Relaxed point defects in NiSr2NaCl3 (P4/mmm)

Each is one defect in a periodic cell, named by the atoms that it adds and removes. Nearby atoms may have rearranged, and its site needn't be the most stable one. Unless it was free, the lattice is the bulk crystal's, which may come from another functional.

One Cl vacancy (Cl26Na9Ni9Sr18, net moment 1 μB), relaxed in r2SCAN+rVV10:
62
Lattice="-5.8313 0 11.5214 0 -11.6627 5.7607 11.6627 -17.494 11.5214" pbc="T T T"
Na -0.001 -5.851 2.906
Cl 0.003 -2.974 2.872
Ni 0 -11.622 5.821
Sr 0 -8.754 5.754
Cl 2.915 -8.747 5.774
Ni 0 -5.884 5.831
Sr 2.909 -5.833 5.763
Sr 0 -2.916 5.761
Na 0.001 -11.846 8.636
Cl 2.952 -11.733 8.639
Na 5.843 -11.663 8.637
Na -0.001 -5.648 8.646
Cl 5.849 -14.577 8.655
Ni 5.831 -17.492 11.511
Sr 8.754 -17.495 11.523
Cl 2.911 -14.577 11.525
Sr 5.826 -14.576 11.531
Sr -2.909 -11.661 11.519
Sr 2.91 -11.658 11.515
Ni 5.831 -11.663 11.521
Ni 0 -11.61 11.451
Cl -2.915 -8.747 11.508
Sr 0 -8.74 11.528
Cl 2.915 -8.744 11.499
Ni 0 -5.872 11.461
Sr -2.906 -5.834 11.52
Cl -2.916 -2.916 11.521
Cl 8.75 -23.337 14.405
Cl 5.806 -20.416 14.394
Cl 8.713 -17.564 14.402
Na 5.831 -17.494 14.402
Cl 2.95 -17.424 14.402
Cl 5.857 -14.572 14.41
Cl -0.003 -14.52 14.41
Cl 2.913 -11.651 14.398
Cl -2.917 -11.645 14.401
Na 0.001 -11.643 14.376
Cl -0.001 -8.739 14.385
Cl -2.914 -5.849 14.402
Cl 8.748 -26.244 17.304
Sr 8.753 -23.33 17.288
Sr 5.836 -20.412 17.272
Cl 8.752 -20.411 17.278
Sr 2.909 -17.493 17.281
Ni 5.832 -17.496 17.292
Sr -0.002 -14.556 17.304
Cl 2.913 -14.577 17.285
Sr 5.828 -14.587 17.289
Sr -2.925 -11.66 17.283
Ni -0.001 -11.652 17.268
Sr 2.916 -11.663 17.282
Cl 5.814 -20.411 20.149
Na 0.002 -17.479 20.143
Na 5.82 -23.325 20.167
Cl 8.711 -23.255 20.165
Cl 2.916 -17.494 20.162
Na 5.83 -17.509 20.181
Sr 0.004 -20.401 23.036
Cl 2.918 -20.411 23.04
Sr 5.833 -20.432 23.021
Ni 5.832 -23.336 23.057
Cl 5.832 -26.249 25.939
